Relaxed point defects in NbTa3Ni12 (P4/mmm)

Each is one defect in a periodic cell, named by the atoms that it adds and removes. Nearby atoms may have rearranged, and its site needn't be the most stable one. Unless it was free, the lattice is the bulk crystal's, which may come from another functional.

One interstitial C atom (CNb4Ni48Ta12), relaxed in r2SCAN with the lattice free:
65
Lattice="10.2517 -0.0489 0 -0.0489 10.2517 0 -5.1014 -5.1014 7.4057" pbc="T T T"
Ni -1.285 1.289 1.848
Ni 3.819 6.393 1.848
Ni 1.293 -1.288 1.851
Ni 3.824 -1.274 1.865
Ni 6.419 -1.311 1.9
Ni 1.269 1.286 1.853
Ni 3.808 1.3 1.881
Ni 6.383 1.284 1.865
Ni -1.289 3.839 1.852
Ni 1.269 3.839 1.854
Ni 3.822 3.839 1.853
Ni 6.396 3.815 1.851
Ni -1.276 6.384 1.879
Ni 1.269 6.397 1.852
Ni 6.409 6.352 1.863
Ni -1.292 8.951 1.863
Ta 0.024 -2.554 3.695
Ta -2.55 0.023 3.688
Ni 0.005 0.001 3.696
Ta 2.561 -0.017 3.696
Ni 5.138 -0.03 3.674
Ta 5.125 2.548 3.696
Ni -2.571 2.578 3.695
Ta -0.016 2.557 3.703
Ni 2.548 2.56 3.719
Ni -0.012 5.121 3.717
Ta 2.551 5.124 3.703
Ni 5.107 5.103 3.696
Ta 7.662 5.084 3.695
Ni 2.531 7.679 3.695
Ta 5.086 7.658 3.688
Ni 7.649 7.662 3.672
Ni 6.419 -3.864 5.538
Ni -1.293 -3.802 5.51
Ni 1.281 -3.817 5.526
Ni -1.28 -1.262 5.538
Ni 1.294 -1.287 5.54
Ni 3.862 -1.312 5.539
Ni 6.42 -1.311 5.537
Ni 3.875 1.233 5.512
Ni -3.832 1.296 5.539
Ni -1.282 1.292 5.543
Ni 1.307 1.25 5.528
Ni 1.268 3.84 5.491
Ni 3.858 3.801 5.528
Ni 6.395 3.814 5.54
Ni -1.326 3.876 5.526
Ni 3.816 6.391 5.543
Ni -2.601 -5.108 7.398
Ni 2.646 -5.085 7.398
Nb -0.128 -4.967 7.398
Ta 2.577 -2.58 7.398
Ni 5.141 -2.588 7.398
Ta -2.562 -2.532 7.398
Ni 0.013 -2.494 7.398
Ni 2.573 -0.073 7.398
Nb -5.105 0.01 7.398
Ni -2.555 0.016 7.398
Nb 0.01 0.008 7.398
Ta 2.706 2.402 7.398
Ni -0.058 2.511 7.398
Ni -5.07 2.584 7.398
Ta -2.563 2.58 7.398
C 1.26 3.848 7.398
Nb 5.1 5.098 7.398
